Relaxed structures from a DFT study of these cases:
- (2,4-dimethylpentadienyl)(ethylcyclopentadienyl)ruthenium adsorbed on a full inhibitor layer of bis(dimethylamino)dimethylsilane (bound by SiMe2(NMe2)2 → SiC6H17N2* + ½ H2; 1.9 per nm²) on bare Ru(0001)
- the reaction Ru(EtCp)(dmpd) → C14H19Ru* + H* (by C-H scission; Ru(EtCp)(dmpd) = (2,4-dimethylpentadienyl)(ethylcyclopentadienyl)ruthenium) at a full inhibitor layer of bis(dimethylamino)dimethylsilane (bound by SiMe2(NMe2)2 → SiC6H17N2* + ½ H2; 1.9 per nm²) on bare Ru(0001)
- (2,4-dimethylpentadienyl)(ethylcyclopentadienyl)ruthenium adsorbed on a full inhibitor layer of bis(dimethylamino)dimethylsilane (bound by SiMe2(NMe2)2 → SiC6H17N2* + ½ H2; 1.9 per nm²), less one molecule per cell, on bare Ru(0001)
- the reaction Ru(EtCp)(dmpd) → C14H19Ru* + H* (by C-H scission; Ru(EtCp)(dmpd) = (2,4-dimethylpentadienyl)(ethylcyclopentadienyl)ruthenium) at a full inhibitor layer of bis(dimethylamino)dimethylsilane (bound by SiMe2(NMe2)2 → SiC6H17N2* + ½ H2; 1.9 per nm²), less one molecule per cell, on bare Ru(0001)

They can include metastable forms and reference structures, such as a clean host or a free molecule. Learned potentials proposed many of the starting structures, and made any amorphous part.

A slab (C26H54N4Ru101Si2), relaxed in r2SCAN+rVV10 with the first 50 atoms held:
187
Lattice="13.485 0 0 -6.7425 11.6784 0 0 0 27.5" pbc="T T F"
Ru 0 1.557 6
Ru 2.697 1.557 6
Ru 5.394 1.557 6
Ru 8.091 1.557 6
Ru 10.788 1.557 6
Ru -1.349 3.893 6
Ru 1.348 3.893 6
Ru 4.045 3.893 6
Ru 6.742 3.893 6
Ru 9.439 3.893 6
Ru -2.697 6.229 6
Ru 0 6.229 6
Ru 2.697 6.229 6
Ru 5.394 6.229 6
Ru 8.091 6.229 6
Ru -4.046 8.564 6
Ru -1.349 8.564 6
Ru 1.348 8.564 6
Ru 4.045 8.564 6
Ru 6.742 8.564 6
Ru -5.394 10.9 6
Ru -2.697 10.9 6
Ru 0 10.9 6
Ru 2.697 10.9 6
Ru 5.394 10.9 6
Ru 1.348 0.779 8.126
Ru 4.045 0.779 8.126
Ru 6.742 0.779 8.126
Ru 9.439 0.779 8.126
Ru 12.136 0.779 8.126
Ru 0 3.114 8.126
Ru 2.697 3.114 8.126
Ru 5.394 3.114 8.126
Ru 8.091 3.114 8.126
Ru 10.788 3.114 8.126
Ru -1.349 5.45 8.126
Ru 1.348 5.45 8.126
Ru 4.045 5.45 8.126
Ru 6.742 5.45 8.126
Ru 9.439 5.45 8.126
Ru -2.697 7.786 8.126
Ru 0 7.786 8.126
Ru 2.697 7.786 8.126
Ru 5.394 7.786 8.126
Ru 8.091 7.786 8.126
Ru -4.046 10.121 8.126
Ru -1.349 10.121 8.126
Ru 1.348 10.121 8.126
Ru 4.045 10.121 8.126
Ru 6.742 10.121 8.126
Ru 2.691 1.557 10.246
Ru 5.394 1.561 10.249
Ru 8.088 1.557 10.234
Ru 9.445 3.892 10.249
Ru -1.348 8.57 10.249
Ru 6.747 8.567 10.247
Ru -5.393 10.904 10.239
Ru 2.694 10.899 10.246
Ru 5.394 10.904 10.244
Ru -0.011 1.561 10.27
Ru 10.802 1.56 10.252
Ru -1.342 3.886 10.257
Ru 1.344 3.887 10.256
Ru 4.056 3.891 10.26
Ru 6.731 3.9 10.273
Ru -2.696 6.229 10.261
Ru -0.004 6.232 10.261
Ru 2.701 6.223 10.253
Ru 5.398 6.22 10.251
Ru 8.089 6.228 10.254
Ru -4.043 8.564 10.254
Ru 1.346 8.563 10.257
Ru 4.04 8.565 10.254
Ru -2.69 10.899 10.255
Ru -0.007 10.895 10.253
Ru 6.756 0.746 12.284
Ru 1.39 0.77 12.284
Ru 4.033 0.757 12.29
Ru 9.403 0.762 12.263
Ru 2.683 3.091 12.275
Ru 8.101 3.111 12.267
Ru 10.741 3.115 12.349
Ru -1.363 5.465 12.291
Ru 1.35 5.47 12.275
Ru 9.443 5.469 12.286
Ru -2.712 7.788 12.32
Ru 0.012 7.786 12.327
Ru 2.68 7.8 12.294
Ru 5.382 7.823 12.274
Ru 8.124 7.82 12.281
Ru -4.06 10.137 12.296
Ru -1.354 10.138 12.313
Ru 1.362 10.133 12.298
Ru 4.032 10.087 12.283
Ru 6.759 10.098 12.28
Ru 12.129 0.73 12.375
Ru 0.017 3.124 12.403
Ru 5.4 3.084 12.38
Ru 4.015 5.461 12.351
Ru 6.768 5.487 12.381
C 10.438 3.034 14.485
C 3.828 5.52 14.503
H 5.582 7.545 14.539
N 12.086 0.565 14.644
H -1.314 5.051 14.571
H -0.522 7.396 14.552
H 7.597 2.721 14.654
N 5.502 3.027 14.658
N -0.145 3.265 14.715
N 6.738 5.741 14.662
H -2.327 7.391 14.675
H 7.341 7.766 14.691
H 4.149 10.499 14.717
H 0.693 0.222 14.762
H 9.974 0.331 14.799
H 4.384 1.247 14.791
H 6.633 1.265 14.824
H 9.558 2.455 14.784
H 2.923 5.012 14.843
H 0.437 5.287 14.784
H 8.824 5.942 14.804
H 1.587 10.496 14.789
H 6.436 10.455 14.799
H 3.43 2.722 14.859
H 10.314 4.04 14.894
H 3.735 6.555 14.856
C 6.49 7.155 15.02
H -4.196 10.606 15.012
H 1.45 1.927 15.104
C 6.702 2.319 15.128
C -0.417 4.672 15.084
C 4.149 11.519 15.131
C 4.356 2.268 15.194
Si 11.927 2.272 15.182
H 1.838 3.64 15.206
H 8.231 4.34 15.243
Si 5.332 4.751 15.176
C 6.505 11.494 15.155
C 8.016 5.398 15.311
C 0.049 7.913 15.333
C 1.081 2.894 15.436
H 1.025 7.471 15.516
C -2.741 7.969 15.508
C -0.03 9.324 15.504
C -1.29 9.998 15.502
C -2.573 9.381 15.616
H -1.257 11.061 15.72
H -3.718 7.608 15.818
C 1.202 10.133 15.758
C -3.742 10.259 15.954
H 6.379 7.274 16.109
H 6.804 2.369 16.222
H -0.569 4.798 16.166
H 1.985 9.518 16.205
H 4.153 11.446 16.229
H 4.382 2.22 16.294
H 6.528 11.484 16.255
H 8.001 5.694 16.368
H 1.01 11.003 16.392
H 0.928 2.889 16.524
H -4.504 9.698 16.5
H -3.453 11.137 16.537
Ru -1.251 8.401 17.014
C 11.926 2.202 17.07
C 5.399 4.717 17.064
H -2.945 5.272 17.126
H 10.932 1.918 17.425
H -0.84 1.503 17.504
H -1.348 3.187 17.49
H 4.507 4.233 17.467
H 6.272 4.206 17.48
H 5.401 5.738 17.454
H 9.21 4.685 18.137
C 10.163 5.217 18.151
H 9.244 7.172 18.203
H -0.601 5.882 18.386
C -0.876 6.908 18.574
H -2.624 4.619 18.738
C -3.476 6.608 18.747
C 0.033 8.009 18.73
H 1.11 7.954 18.662
C -2.205 7.401 18.766
C -2.11 8.799 19.036
C -0.735 9.176 19.019
H -2.949 9.457 19.213
H -0.346 10.166 19.203
H 9.643 6.523 19.777

A slab (C12H34N4Ru100Si2), relaxed in r2SCAN+rVV10 with the first 50 atoms held:
152
Lattice="13.485 0 0 -6.7425 11.6784 0 0 0 25" pbc="T T F"
Ru 0 1.557 6
Ru 2.697 1.557 6
Ru 5.394 1.557 6
Ru 8.091 1.557 6
Ru 10.788 1.557 6
Ru -1.349 3.893 6
Ru 1.348 3.893 6
Ru 4.045 3.893 6
Ru 6.742 3.893 6
Ru 9.439 3.893 6
Ru -2.697 6.229 6
Ru 0 6.229 6
Ru 2.697 6.229 6
Ru 5.394 6.229 6
Ru 8.091 6.229 6
Ru -4.046 8.564 6
Ru -1.349 8.564 6
Ru 1.348 8.564 6
Ru 4.045 8.564 6
Ru 6.742 8.564 6
Ru -5.394 10.9 6
Ru -2.697 10.9 6
Ru 0 10.9 6
Ru 2.697 10.9 6
Ru 5.394 10.9 6
Ru 1.348 0.779 8.126
Ru 4.045 0.779 8.126
Ru 6.742 0.779 8.126
Ru 9.439 0.779 8.126
Ru 12.136 0.779 8.126
Ru 0 3.114 8.126
Ru 2.697 3.114 8.126
Ru 5.394 3.114 8.126
Ru 8.091 3.114 8.126
Ru 10.788 3.114 8.126
Ru -1.349 5.45 8.126
Ru 1.348 5.45 8.126
Ru 4.045 5.45 8.126
Ru 6.742 5.45 8.126
Ru 9.439 5.45 8.126
Ru -2.697 7.786 8.126
Ru 0 7.786 8.126
Ru 2.697 7.786 8.126
Ru 5.394 7.786 8.126
Ru 8.091 7.786 8.126
Ru -4.046 10.121 8.126
Ru -1.349 10.121 8.126
Ru 1.348 10.121 8.126
Ru 4.045 10.121 8.126
Ru 6.742 10.121 8.126
Ru 2.69 1.556 10.249
Ru 8.086 1.557 10.238
Ru 9.446 3.893 10.249
Ru -4.043 8.567 10.25
Ru -1.349 8.569 10.24
Ru 1.346 8.564 10.249
Ru 6.746 8.568 10.247
Ru -5.395 10.904 10.24
Ru 2.695 10.899 10.244
Ru 5.393 10.905 10.247
Ru -0.01 1.562 10.274
Ru 5.394 1.56 10.251
Ru 10.801 1.559 10.252
Ru -1.342 3.885 10.254
Ru 1.343 3.887 10.258
Ru 4.056 3.89 10.259
Ru 6.731 3.9 10.275
Ru -2.697 6.229 10.256
Ru -0.003 6.231 10.254
Ru 2.701 6.224 10.255
Ru 5.399 6.221 10.251
Ru 8.088 6.228 10.258
Ru 4.042 8.567 10.254
Ru -2.695 10.901 10.253
Ru -0.004 10.898 10.252
Ru 4.033 0.749 12.291
Ru 6.757 0.738 12.288
Ru 1.388 0.766 12.288
Ru 9.4 0.755 12.266
Ru 2.682 3.091 12.276
Ru 8.102 3.113 12.27
Ru 10.742 3.116 12.341
Ru -1.362 5.486 12.291
Ru 1.342 5.483 12.278
Ru 4.013 5.461 12.341
Ru 9.449 5.477 12.287
Ru -2.692 7.795 12.305
Ru -0.002 7.793 12.299
Ru 2.662 7.803 12.295
Ru 5.384 7.823 12.275
Ru 8.133 7.822 12.283
Ru -4.048 10.128 12.304
Ru -1.351 10.117 12.305
Ru 1.343 10.119 12.304
Ru 4.027 10.088 12.286
Ru 6.759 10.099 12.282
Ru 12.127 0.731 12.379
Ru 0.014 3.128 12.41
Ru 5.4 3.083 12.38
Ru 6.767 5.49 12.384
C 10.419 3.037 14.467
C 3.809 5.505 14.484
H 5.536 7.53 14.53
N 12.069 0.57 14.643
N 5.486 3.023 14.649
H -1.336 5.065 14.597
H 7.581 2.727 14.676
N -0.163 3.278 14.726
N 6.721 5.744 14.662
H 7.293 7.777 14.712
H 4.142 10.495 14.699
H 0.68 0.218 14.784
H 9.947 0.313 14.785
H 4.393 1.226 14.811
H 9.541 2.455 14.763
H 3.412 2.691 14.794
H 2.913 4.973 14.808
H 0.406 5.312 14.816
H 3.689 6.532 14.849
H 6.414 10.46 14.818
H 6.621 1.265 14.856
H 10.295 4.042 14.878
H 8.788 6.05 14.897
C 6.446 7.153 15.022
H 1.435 1.942 15.104
C 6.684 2.323 15.142
C -0.441 4.684 15.107
C 4.129 11.512 15.117
C 4.333 2.261 15.173
Si 11.904 2.279 15.179
H 8.272 4.384 15.162
Si 5.314 4.746 15.17
C 6.485 11.499 15.168
H 1.811 3.653 15.276
C 8 5.418 15.326
C 1.054 2.895 15.46
H 6.314 7.267 16.108
H 6.772 2.388 16.235
H -0.593 4.786 16.191
H 4.128 11.431 16.213
H 4.324 2.248 16.272
H 6.495 11.494 16.267
H 7.941 5.613 16.405
H 0.877 2.852 16.543
C 11.85 2.22 17.066
C 5.348 4.714 17.056
H 10.872 1.849 17.38
H 4.442 4.239 17.439
H 5.348 5.735 17.445
H -0.877 1.587 17.534
H -1.532 3.222 17.488
H 6.205 4.197 17.494

A slab (C26H54N4Ru101Si2), relaxed in r2SCAN+rVV10 with the first 50 atoms held:
187
Lattice="13.485 0 0 -6.7425 11.6784 0 0 0 27.5" pbc="T T F"
Ru 0 1.557 6
Ru 2.697 1.557 6
Ru 5.394 1.557 6
Ru 8.091 1.557 6
Ru 10.788 1.557 6
Ru -1.349 3.893 6
Ru 1.348 3.893 6
Ru 4.045 3.893 6
Ru 6.742 3.893 6
Ru 9.439 3.893 6
Ru -2.697 6.229 6
Ru 0 6.229 6
Ru 2.697 6.229 6
Ru 5.394 6.229 6
Ru 8.091 6.229 6
Ru -4.046 8.564 6
Ru -1.349 8.564 6
Ru 1.348 8.564 6
Ru 4.045 8.564 6
Ru 6.742 8.564 6
Ru -5.394 10.9 6
Ru -2.697 10.9 6
Ru 0 10.9 6
Ru 2.697 10.9 6
Ru 5.394 10.9 6
Ru 1.348 0.779 8.126
Ru 4.045 0.779 8.126
Ru 6.742 0.779 8.126
Ru 9.439 0.779 8.126
Ru 12.136 0.779 8.126
Ru 0 3.114 8.126
Ru 2.697 3.114 8.126
Ru 5.394 3.114 8.126
Ru 8.091 3.114 8.126
Ru 10.788 3.114 8.126
Ru -1.349 5.45 8.126
Ru 1.348 5.45 8.126
Ru 4.045 5.45 8.126
Ru 6.742 5.45 8.126
Ru 9.439 5.45 8.126
Ru -2.697 7.786 8.126
Ru 0 7.786 8.126
Ru 2.697 7.786 8.126
Ru 5.394 7.786 8.126
Ru 8.091 7.786 8.126
Ru -4.046 10.121 8.126
Ru -1.349 10.121 8.126
Ru 1.348 10.121 8.126
Ru 4.045 10.121 8.126
Ru 6.742 10.121 8.126
Ru 2.687 1.554 10.242
Ru 5.401 1.561 10.234
Ru 8.085 1.555 10.233
Ru 10.799 1.559 10.248
Ru 9.444 3.892 10.247
Ru 2.701 6.223 10.246
Ru 5.397 6.218 10.247
Ru 1.353 8.566 10.25
Ru 6.748 8.571 10.244
Ru -5.394 10.906 10.24
Ru 2.695 10.899 10.247
Ru 5.392 10.903 10.248
Ru -0.022 1.569 10.257
Ru -1.343 3.886 10.256
Ru 1.343 3.89 10.252
Ru 4.058 3.895 10.253
Ru 6.731 3.9 10.27
Ru -2.697 6.23 10.268
Ru -0.002 6.23 10.257
Ru 8.086 6.227 10.258
Ru -4.038 8.574 10.272
Ru -1.353 8.566 10.251
Ru 4.039 8.562 10.251
Ru -2.691 10.894 10.267
Ru -0.011 10.893 10.263
Ru 1.356 0.818 12.28
Ru 4.054 0.81 12.279
Ru 6.758 0.766 12.275
Ru 9.406 0.765 12.26
Ru 2.683 3.106 12.27
Ru 8.096 3.103 12.265
Ru 10.74 3.112 12.346
Ru -1.35 5.433 12.283
Ru 9.429 5.446 12.276
Ru 1.352 5.458 12.27
Ru 4.013 5.465 12.348
Ru 0.045 7.769 12.316
Ru 2.694 7.797 12.288
Ru 5.385 7.819 12.268
Ru 8.081 7.794 12.274
Ru -1.322 10.119 12.348
Ru 1.384 10.137 12.289
Ru 4.038 10.08 12.284
Ru 6.726 10.087 12.275
Ru 12.123 0.729 12.365
Ru 0.021 3.126 12.405
Ru 5.398 3.082 12.377
Ru 6.759 5.481 12.38
Ru -2.715 7.748 12.358
Ru -4.076 10.117 12.428
H 2.68 0.124 13.282
H -2.069 7.001 14.313
H -0.323 7.339 14.304
C 10.432 3.006 14.478
C 3.808 5.532 14.5
N 12.094 0.544 14.639
H -1.321 5.016 14.609
H 5.628 7.524 14.628
C -2.652 9.171 14.628
C -3.919 9.889 14.596
H 0.705 0.21 14.725
H 7.515 2.576 14.743
H 3.355 2.802 14.747
N 5.439 3.016 14.666
N 6.722 5.686 14.663
H 7.39 7.683 14.696
H 4.158 10.474 14.701
H 1.419 10.825 14.678
H 9.988 0.306 14.829
H 4.241 1.291 14.788
H 9.547 2.427 14.763
N -0.151 3.244 14.751
H 2.888 5.045 14.831
H 0.424 5.266 14.841
H 8.812 5.786 14.803
H 3.738 6.57 14.847
C -2.69 7.737 14.846
C -1.412 9.945 14.753
H 6.45 10.438 14.761
H 6.451 1.198 14.851
H 10.302 4.008 14.896
H -4.745 9.292 14.98
H -1.566 10.995 14.978
H 1.466 1.929 15.108
H 8.155 4.198 15.14
C -0.428 4.645 15.131
C 6.539 7.096 15.063
H -3.676 7.368 15.099
C 0.127 8.01 15.059
C -0.118 9.409 15.116
H -3.886 10.859 15.093
C 4.167 11.486 15.134
C 6.524 11.474 15.127
C 6.577 2.238 15.176
Si 11.916 2.245 15.186
C 4.236 2.323 15.158
Si 5.295 4.739 15.18
C 7.982 5.255 15.284
H 1.801 3.644 15.35
H 1.098 7.667 15.403
C 1.06 2.861 15.492
C 0.952 10.354 15.562
H 1.734 9.818 16.103
H -0.588 4.758 16.213
H 6.494 7.196 16.159
H 0.556 11.155 16.192
H 4.194 11.393 16.23
H 6.561 11.45 16.226
H 4.191 2.311 16.258
H 6.632 2.266 16.275
H 7.982 5.482 16.356
Ru -1.465 8.509 16.469
H 0.867 2.775 16.571
H -2.845 5.232 16.92
C 11.872 2.157 17.075
C 5.352 4.71 17.069
H 10.868 1.869 17.398
H 12.577 1.45 17.519
H -1.413 3.136 17.515
H 4.447 4.247 17.47
H 6.211 4.181 17.493
H 5.373 5.731 17.457
H 9.022 7.066 17.553
H 9.339 4.609 17.943
C 10.195 5.285 17.916
C -3.696 6.712 18.249
C -2.556 7.682 18.248
C -2.687 9.1 18.228
H -3.62 9.641 18.162
C -1.165 7.371 18.319
C -1.379 9.675 18.302
H -1.15 10.731 18.326
H -0.736 6.382 18.367
C -0.433 8.606 18.364
H 0.639 8.703 18.441
H -2.559 4.911 18.635
H 9.326 6.737 19.244

A slab (C26H54N4Ru101Si2), relaxed in r2SCAN+rVV10 with the first 50 atoms held:
187
Lattice="13.485 0 0 -6.7425 11.6784 0 0 0 27.5" pbc="T T F"
Ru 0 1.557 6
Ru 2.697 1.557 6
Ru 5.394 1.557 6
Ru 8.091 1.557 6
Ru 10.788 1.557 6
Ru -1.349 3.893 6
Ru 1.348 3.893 6
Ru 4.045 3.893 6
Ru 6.742 3.893 6
Ru 9.439 3.893 6
Ru -2.697 6.229 6
Ru 0 6.229 6
Ru 2.697 6.229 6
Ru 5.394 6.229 6
Ru 8.091 6.229 6
Ru -4.046 8.564 6
Ru -1.349 8.564 6
Ru 1.348 8.564 6
Ru 4.045 8.564 6
Ru 6.742 8.564 6
Ru -5.394 10.9 6
Ru -2.697 10.9 6
Ru 0 10.9 6
Ru 2.697 10.9 6
Ru 5.394 10.9 6
Ru 1.348 0.779 8.126
Ru 4.045 0.779 8.126
Ru 6.742 0.779 8.126
Ru 9.439 0.779 8.126
Ru 12.136 0.779 8.126
Ru 0 3.114 8.126
Ru 2.697 3.114 8.126
Ru 5.394 3.114 8.126
Ru 8.091 3.114 8.126
Ru 10.788 3.114 8.126
Ru -1.349 5.45 8.126
Ru 1.348 5.45 8.126
Ru 4.045 5.45 8.126
Ru 6.742 5.45 8.126
Ru 9.439 5.45 8.126
Ru -2.697 7.786 8.126
Ru 0 7.786 8.126
Ru 2.697 7.786 8.126
Ru 5.394 7.786 8.126
Ru 8.091 7.786 8.126
Ru -4.046 10.121 8.126
Ru -1.349 10.121 8.126
Ru 1.348 10.121 8.126
Ru 4.045 10.121 8.126
Ru 6.742 10.121 8.126
Ru 2.69 1.557 10.243
Ru 5.396 1.563 10.25
Ru 8.087 1.554 10.234
Ru 10.798 1.559 10.248
Ru 1.342 3.893 10.248
Ru 9.442 3.892 10.25
Ru 2.703 6.224 10.245
Ru -1.349 8.568 10.247
Ru 6.745 8.569 10.242
Ru -5.396 10.901 10.231
Ru 2.696 10.901 10.247
Ru 5.391 10.904 10.246
Ru -0.017 1.566 10.267
Ru -1.344 3.884 10.258
Ru 4.058 3.897 10.258
Ru 6.728 3.902 10.275
Ru -2.696 6.224 10.264
Ru 0 6.233 10.256
Ru 5.398 6.218 10.251
Ru 8.087 6.226 10.256
Ru -4.043 8.567 10.253
Ru 1.353 8.567 10.25
Ru 4.04 8.562 10.252
Ru -2.689 10.893 10.258
Ru -0.009 10.894 10.262
Ru 1.358 0.778 12.286
Ru 4.057 0.789 12.289
Ru 6.757 0.768 12.274
Ru 9.408 0.765 12.263
Ru 2.686 3.111 12.29
Ru 8.098 3.106 12.266
Ru -1.351 5.437 12.283
Ru 9.428 5.447 12.275
Ru 1.362 5.457 12.266
Ru -2.719 7.757 12.334
Ru 0.041 7.776 12.319
Ru 2.696 7.8 12.288
Ru 5.386 7.822 12.272
Ru 8.085 7.803 12.267
Ru -4.068 10.149 12.346
Ru 1.39 10.141 12.29
Ru 4.042 10.084 12.284
Ru 6.734 10.098 12.269
Ru 12.126 0.736 12.367
Ru 0.006 3.135 12.394
Ru 5.402 3.092 12.39
Ru 10.738 3.114 12.351
Ru 4.018 5.463 12.356
Ru 6.772 5.49 12.391
Ru -1.328 10.137 12.35
H 2.654 1.563 13.342
H -2.263 7.13 14.221
H -0.485 7.352 14.213
C 10.448 3.046 14.493
H -1.313 5.07 14.531
C 3.849 5.533 14.511
C -3.872 10.174 14.502
N 12.105 0.587 14.647
H 7.63 2.762 14.556
H 5.609 7.548 14.589
C -2.666 9.359 14.561
H 0.713 0.237 14.693
N 5.538 3.05 14.711
N -0.144 3.294 14.727
N 6.759 5.745 14.7
H 7.363 7.768 14.699
H 4.172 10.518 14.718
H 1.53 10.667 14.697
H 9.999 0.348 14.845
H 6.696 1.306 14.829
H 9.569 2.469 14.794
H 0.435 5.314 14.785
H 8.85 5.89 14.834
C -2.815 7.93 14.767
C -1.373 10.023 14.751
H 6.448 10.477 14.804
H 4.411 1.288 14.912
H 10.324 4.054 14.9
H 2.943 5.032 14.858
H 3.76 6.572 14.853
H -4.743 9.673 14.926
H -3.757 11.18 14.908
H -3.833 7.641 15.002
C 0.036 7.976 14.968
H -1.443 11.073 15.009
C 6.775 2.366 15.104
H 1.872 3.607 15.089
C -0.426 4.703 15.07
C 6.523 7.158 15.057
C -0.125 9.381 15.099
C 4.18 11.53 15.15
C 6.538 11.523 15.133
Si 11.938 2.291 15.191
H 3.502 2.763 15.195
Si 5.346 4.772 15.208
H 1.387 1.929 15.277
H 8.222 4.315 15.28
C 8.03 5.376 15.349
H 0.978 7.556 15.305
C 4.458 2.283 15.364
C 1.084 2.955 15.459
C 1.006 10.239 15.57
H -0.608 4.837 16.147
H 6.44 7.285 16.147
H 1.732 9.646 16.13
H 6.962 2.439 16.188
H 0.658 11.071 16.188
H 4.21 11.439 16.246
H 6.603 11.54 16.23
H 4.644 2.185 16.442
H 8.029 5.671 16.407
Ru -1.543 8.467 16.395
H 0.964 3.124 16.539
H 8.704 7.847 17.047
C 11.931 2.231 17.08
C 5.381 4.755 17.097
H -4.605 10.369 17.189
H 10.985 1.814 17.432
H -0.747 1.644 17.526
H -1.487 3.242 17.492
H 6.212 4.191 17.531
H 4.453 4.33 17.488
H 5.442 5.775 17.483
H -2.539 6.104 17.767
H 7.37 9.743 17.859
C -2.167 7.101 17.956
C -4.463 8.352 17.965
C -5.032 9.764 17.992
C -2.97 8.293 18.058
H 0.039 6.786 18.164
C -0.804 7.46 18.185
C -2.075 9.373 18.347
C -0.749 8.86 18.441
H -2.359 10.405 18.484
H 0.143 9.434 18.643
H 8.593 7.769 18.79
H -4.822 10.258 18.943

A slab (C12H34N4Ru100Si2), relaxed in r2SCAN+rVV10 with the first 50 atoms held:
152
Lattice="13.485 0 0 -6.7425 11.6784 0 0 0 25" pbc="T T F"
Ru 0 1.557 6
Ru 2.697 1.557 6
Ru 5.394 1.557 6
Ru 8.091 1.557 6
Ru 10.788 1.557 6
Ru -1.349 3.893 6
Ru 1.348 3.893 6
Ru 4.045 3.893 6
Ru 6.742 3.893 6
Ru 9.439 3.893 6
Ru -2.697 6.229 6
Ru 0 6.229 6
Ru 2.697 6.229 6
Ru 5.394 6.229 6
Ru 8.091 6.229 6
Ru -4.046 8.564 6
Ru -1.349 8.564 6
Ru 1.348 8.564 6
Ru 4.045 8.564 6
Ru 6.742 8.564 6
Ru -5.394 10.9 6
Ru -2.697 10.9 6
Ru 0 10.9 6
Ru 2.697 10.9 6
Ru 5.394 10.9 6
Ru 1.348 0.779 8.126
Ru 4.045 0.779 8.126
Ru 6.742 0.779 8.126
Ru 9.439 0.779 8.126
Ru 12.136 0.779 8.126
Ru 0 3.114 8.126
Ru 2.697 3.114 8.126
Ru 5.394 3.114 8.126
Ru 8.091 3.114 8.126
Ru 10.788 3.114 8.126
Ru -1.349 5.45 8.126
Ru 1.348 5.45 8.126
Ru 4.045 5.45 8.126
Ru 6.742 5.45 8.126
Ru 9.439 5.45 8.126
Ru -2.697 7.786 8.126
Ru 0 7.786 8.126
Ru 2.697 7.786 8.126
Ru 5.394 7.786 8.126
Ru 8.091 7.786 8.126
Ru -4.046 10.121 8.126
Ru -1.349 10.121 8.126
Ru 1.348 10.121 8.126
Ru 4.045 10.121 8.126
Ru 6.742 10.121 8.126
Ru 2.691 1.557 10.249
Ru 8.087 1.556 10.238
Ru -4.043 8.566 10.25
Ru -1.349 8.569 10.24
Ru 1.346 8.564 10.25
Ru 6.746 8.568 10.247
Ru -5.394 10.904 10.24
Ru 2.695 10.899 10.244
Ru 5.393 10.904 10.247
Ru -0.01 1.56 10.272
Ru 5.394 1.561 10.252
Ru 10.801 1.56 10.253
Ru -1.343 3.884 10.254
Ru 1.343 3.887 10.256
Ru 4.055 3.89 10.261
Ru 6.729 3.901 10.274
Ru 9.445 3.893 10.251
Ru -2.697 6.229 10.257
Ru -0.003 6.231 10.254
Ru 2.702 6.224 10.255
Ru 5.399 6.22 10.252
Ru 8.089 6.228 10.258
Ru 4.042 8.567 10.254
Ru -2.694 10.902 10.252
Ru -0.004 10.898 10.252
Ru 6.757 0.734 12.287
Ru 1.391 0.767 12.286
Ru 4.03 0.752 12.294
Ru 9.402 0.755 12.267
Ru 2.684 3.09 12.277
Ru 8.1 3.115 12.269
Ru 10.742 3.114 12.348
Ru -1.362 5.486 12.292
Ru 1.344 5.484 12.276
Ru 4.015 5.459 12.346
Ru 9.45 5.477 12.288
Ru -2.692 7.796 12.304
Ru -0.002 7.794 12.298
Ru 2.663 7.802 12.295
Ru 5.384 7.823 12.275
Ru 8.135 7.823 12.283
Ru -4.046 10.128 12.303
Ru -1.351 10.117 12.305
Ru 1.344 10.119 12.305
Ru 4.026 10.089 12.286
Ru 6.76 10.099 12.282
Ru 12.13 0.73 12.378
Ru 0.012 3.127 12.401
Ru 5.397 3.085 12.382
Ru 6.77 5.491 12.386
C 10.439 3.026 14.483
C 3.831 5.513 14.493
H 5.547 7.538 14.515
N 12.086 0.567 14.641
H 7.625 2.788 14.585
N 5.524 3.029 14.65
H -1.333 5.066 14.567
N -0.149 3.286 14.696
N 6.737 5.756 14.663
H 7.301 7.791 14.714
H 4.156 10.494 14.705
H 0.697 0.205 14.778
H 9.964 0.315 14.784
H 4.474 1.209 14.84
H 6.712 1.3 14.825
H 9.567 2.436 14.781
H 2.933 5 14.84
H 0.413 5.325 14.776
H 3.73 6.545 14.849
H 6.424 10.451 14.804
H 3.467 2.655 14.909
H 10.306 4.031 14.893
H 8.801 6.081 14.898
C 6.454 7.165 15.016
H 1.418 1.925 15.127
C 6.759 2.363 15.094
H 1.863 3.624 15.081
C -0.43 4.692 15.072
C 4.144 11.514 15.119
C 4.416 2.235 15.223
Si 11.934 2.278 15.178
H 8.3 4.413 15.179
Si 5.336 4.75 15.173
C 6.499 11.489 15.161
C 8.018 5.445 15.33
C 1.092 2.926 15.398
H 6.31 7.281 16.101
H 6.898 2.443 16.182
H -0.576 4.798 16.157
H 4.143 11.437 16.216
H 4.473 2.206 16.32
H 6.51 11.477 16.26
H 7.955 5.649 16.407
H 0.979 3.006 16.487
C 11.943 2.222 17.065
C 5.374 4.711 17.059
H 11.016 1.769 17.423
H 4.452 4.264 17.439
H -0.711 1.663 17.502
H -1.51 3.233 17.478
H 6.213 4.162 17.491
H 5.41 5.728 17.455
